Relaxed structures: Pnma Sr2Sn(100) on Fd-3m Si(110)

2 cells of Sr2Sn(100) on 5 of Si(110), with [010] along [001]; the film is strained by +1.5% and −4.7% in the plane and +1.6% along its normal. The learned potential PET-MAD placed the film on the substrate, for up to three pairs of terminations. DFT then relaxed up to 6 Å on each side of the interface, with the rest of the substrate held and the rest of the film rigid, and the same atoms of each slab alone.

The interface (10 H, 120 Si, 24 Sn and 48 Sr atoms), relaxed in r2SCAN+rVV10:
202
Lattice="0 5.431 0 -19.2015 0 0 0 0 61.44" pbc="T T F"
H -19.193 2.223 6.795
H -15.353 2.223 6.795
H -11.513 2.223 6.795
H -7.673 2.223 6.795
H -3.832 2.223 6.795
H -17.27 4.58 6.795
H -13.43 4.58 6.795
H -9.589 4.58 6.795
H -5.749 4.58 6.795
H -1.909 4.58 6.795
Si -17.274 0.02 8.01
Si -13.434 0.02 8.01
Si -9.593 0.02 8.01
Si -5.753 0.02 8.01
Si -1.913 0.02 8.01
Si -19.193 1.355 8.011
Si -15.353 1.355 8.011
Si -11.513 1.355 8.011
Si -7.672 1.355 8.011
Si -3.832 1.355 8.011
Si -19.196 2.723 9.911
Si -15.355 2.723 9.911
Si -11.515 2.723 9.911
Si -7.675 2.723 9.911
Si -3.834 2.723 9.911
Si -17.275 4.077 9.909
Si -13.434 4.077 9.909
Si -9.594 4.077 9.909
Si -5.754 4.077 9.909
Si -1.913 4.077 9.909
Si -17.279 0.004 11.825
Si -13.439 0.004 11.825
Si -9.598 0.004 11.825
Si -5.758 0.004 11.825
Si -1.918 0.004 11.825
Si -19.198 1.359 11.823
Si -15.357 1.359 11.823
Si -11.517 1.359 11.823
Si -7.677 1.359 11.823
Si -3.836 1.359 11.823
Si -15.361 2.716 13.738
Si -11.521 2.716 13.738
Si -7.681 2.716 13.738
Si -3.84 2.716 13.738
Si 0 2.716 13.738
Si -17.281 4.073 13.738
Si -13.441 4.073 13.738
Si -9.601 4.073 13.738
Si -5.76 4.073 13.738
Si -1.92 4.073 13.738
Si -17.281 0 15.658
Si -13.441 0 15.658
Si -9.601 0 15.658
Si -5.76 0 15.658
Si -1.92 0 15.658
Si -15.361 1.358 15.658
Si -11.521 1.358 15.658
Si -7.681 1.358 15.658
Si -3.84 1.358 15.658
Si 0 1.358 15.658
Si -15.361 2.716 17.578
Si -11.521 2.716 17.578
Si -7.681 2.716 17.578
Si -3.84 2.716 17.578
Si 0 2.716 17.578
Si -17.281 4.073 17.578
Si -13.441 4.073 17.578
Si -9.601 4.073 17.578
Si -5.76 4.073 17.578
Si -1.92 4.073 17.578
Si -17.281 0 19.498
Si -13.441 0 19.498
Si -9.601 0 19.498
Si -5.76 0 19.498
Si -1.92 0 19.498
Si -15.361 1.358 19.498
Si -11.521 1.358 19.498
Si -7.681 1.358 19.498
Si -3.84 1.358 19.498
Si 0 1.358 19.498
Si -15.361 2.716 21.418
Si -11.521 2.716 21.418
Si -7.681 2.716 21.418
Si -3.84 2.716 21.418
Si 0 2.716 21.418
Si -17.281 4.073 21.418
Si -13.441 4.073 21.418
Si -9.601 4.073 21.418
Si -5.76 4.073 21.418
Si -1.92 4.073 21.418
Si -17.281 0 23.338
Si -13.441 0 23.338
Si -9.601 0 23.338
Si -5.76 0 23.338
Si -1.92 0 23.338
Si -15.361 1.358 23.338
Si -11.521 1.358 23.338
Si -7.681 1.358 23.338
Si -3.84 1.358 23.338
Si 0 1.358 23.338
Si -9.613 4.003 25.177
Si -5.758 4.08 25.22
Si -15.352 2.695 25.325
Si -11.552 2.657 25.296
Si -7.665 2.709 25.263
Si -3.84 2.732 25.257
Si -0.023 2.74 25.268
Si -17.281 4.096 25.27
Si -13.447 4.057 25.298
Si -1.942 4.112 25.305
Si -9.63 5.403 27.021
Si -17.304 0.093 27.139
Si -5.795 0.055 27.094
Si -11.575 1.272 27.235
Si -0.099 1.431 27.218
Si -2.026 0.048 27.266
Si -15.306 1.339 27.312
Si -7.784 1.409 27.259
Si -3.933 1.495 27.265
Si -13.447 5.288 27.327
Si -9.509 3.299 28.085
Si -5.598 3.433 28.203
Si -17.231 3.95 28.82
Si -0.086 2.844 29.111
Si -2.116 4.133 29.232
Si -11.369 2.443 29.268
Si -15.355 2.702 29.305
Si -7.557 2.814 29.308
Si -13.174 3.955 29.361
Si -3.83 2.575 29.452
Sr -9.452 0.048 30.14
Sr -5.517 0.075 30.431
Sr -18.911 0.197 30.394
Sr -15.399 5.401 30.916
Sn -7.5 2.546 31.912
Sn -12.445 5.124 31.888
Sn -2.665 5.206 31.91
Sn -16.933 2.617 32.016
Sr -0.983 2.58 32.283
Sr -10.726 2.462 32.44
Sr -4.565 2.555 33.492
Sr -14.176 2.513 33.773
Sr -8.072 5.229 34.048
Sr -17.73 5.256 34.165
Sr -11.87 5.194 35.121
Sr -2.26 5.215 35.129
Sn -10.149 2.494 35.919
Sn -0.548 2.494 35.919
Sn -14.947 5.207 36.031
Sn -5.346 5.207 36.031
Sr -16.639 2.492 36.784
Sr -7.038 2.492 36.784
Sr -12.872 2.509 37.94
Sr -3.271 2.509 37.94
Sr -18.96 5.197 38.276
Sr -9.36 5.197 38.276
Sr -15.192 5.213 39.428
Sr -5.591 5.213 39.428
Sn -16.881 2.494 40.178
Sn -7.28 2.494 40.178
Sn -12.081 5.215 40.3
Sn -2.481 5.215 40.3
Sr -10.392 2.501 41.046
Sr -0.791 2.501 41.046
Sr -14.159 2.484 42.199
Sr -4.559 2.484 42.199
Sr -17.674 5.224 42.535
Sr -8.074 5.224 42.535
Sr -11.837 5.209 43.691
Sr -2.237 5.209 43.691
Sn -10.149 2.494 44.444
Sn -0.548 2.494 44.444
Sn -14.947 5.207 44.556
Sn -5.346 5.207 44.556
Sr -16.639 2.492 45.309
Sr -7.038 2.492 45.309
Sr -12.872 2.509 46.465
Sr -3.271 2.509 46.465
Sr -18.96 5.197 46.801
Sr -9.36 5.197 46.801
Sr -15.192 5.213 47.954
Sr -5.591 5.213 47.954
Sn -16.881 2.494 48.703
Sn -7.28 2.494 48.703
Sn -12.081 5.215 48.825
Sn -2.481 5.215 48.825
Sr -10.392 2.501 49.571
Sr -0.791 2.501 49.571
Sr -14.186 2.503 50.777
Sr -4.585 2.503 50.777
Sr -17.617 5.217 51.223
Sr -8.017 5.217 51.223
Sr -11.734 5.221 52.205
Sr -2.134 5.221 52.205
Sn -10.111 2.506 52.842
Sn -0.51 2.506 52.842
Sn -14.859 5.222 53.492
Sn -5.258 5.222 53.492
Sr -16.894 2.507 54.28
Sr -7.294 2.507 54.28
Sr -12.896 2.502 54.705
Sr -3.296 2.502 54.705

The strained slab of Pnma Sr2Sn(100) alone (24 Sn and 48 Sr atoms), relaxed in r2SCAN+rVV10:
72
Lattice="0 5.431 0 -19.2015 0 0 0 0 38.4" pbc="T T F"
Sr -18.946 5.24 6.915
Sr -9.348 5.237 6.914
Sr -14.992 5.238 7.336
Sr -5.391 5.236 7.331
Sn -17.014 2.523 8.105
Sn -7.413 2.521 8.102
Sn -12.143 5.237 8.747
Sn -2.544 5.239 8.746
Sr -10.529 2.522 9.377
Sr -0.929 2.523 9.376
Sr -14.255 2.522 10.335
Sr -4.656 2.52 10.331
Sr -17.7 5.232 10.808
Sr -8.097 5.233 10.806
Sr -11.905 5.239 12.028
Sr -2.305 5.239 12.027
Sn -10.199 2.521 12.742
Sn -0.598 2.521 12.742
Sn -14.997 5.234 12.855
Sn -5.397 5.234 12.855
Sr -16.689 2.519 13.607
Sr -7.088 2.519 13.607
Sr -12.922 2.536 14.764
Sr -3.322 2.536 14.764
Sr -19.011 5.224 15.099
Sr -9.41 5.224 15.099
Sr -15.242 5.24 16.252
Sr -5.641 5.24 16.252
Sn -16.931 2.521 17.002
Sn -7.331 2.521 17.002
Sn -12.132 5.241 17.124
Sn -2.531 5.241 17.124
Sr -10.442 2.527 17.869
Sr -0.841 2.527 17.869
Sr -14.21 2.511 19.023
Sr -4.609 2.511 19.023
Sr -17.725 5.251 19.359
Sr -8.124 5.251 19.359
Sr -11.888 5.236 20.515
Sr -2.287 5.236 20.515
Sn -10.199 2.521 21.268
Sn -0.598 2.521 21.268
Sn -14.997 5.234 21.38
Sn -5.397 5.234 21.38
Sr -16.689 2.519 22.133
Sr -7.088 2.519 22.133
Sr -12.922 2.536 23.289
Sr -3.322 2.536 23.289
Sr -19.011 5.224 23.625
Sr -9.41 5.224 23.625
Sr -15.242 5.24 24.777
Sr -5.641 5.24 24.777
Sn -16.931 2.521 25.527
Sn -7.331 2.521 25.527
Sn -12.132 5.241 25.649
Sn -2.531 5.241 25.649
Sr -10.442 2.527 26.395
Sr -0.841 2.527 26.395
Sr -14.237 2.53 27.601
Sr -4.636 2.53 27.601
Sr -17.668 5.244 28.046
Sr -8.067 5.244 28.046
Sr -11.785 5.248 29.029
Sr -2.184 5.248 29.029
Sn -10.161 2.532 29.666
Sn -0.56 2.532 29.666
Sn -14.909 5.248 30.316
Sn -5.308 5.248 30.316
Sr -16.945 2.534 31.103
Sr -7.344 2.534 31.103
Sr -12.947 2.529 31.528
Sr -3.346 2.529 31.528
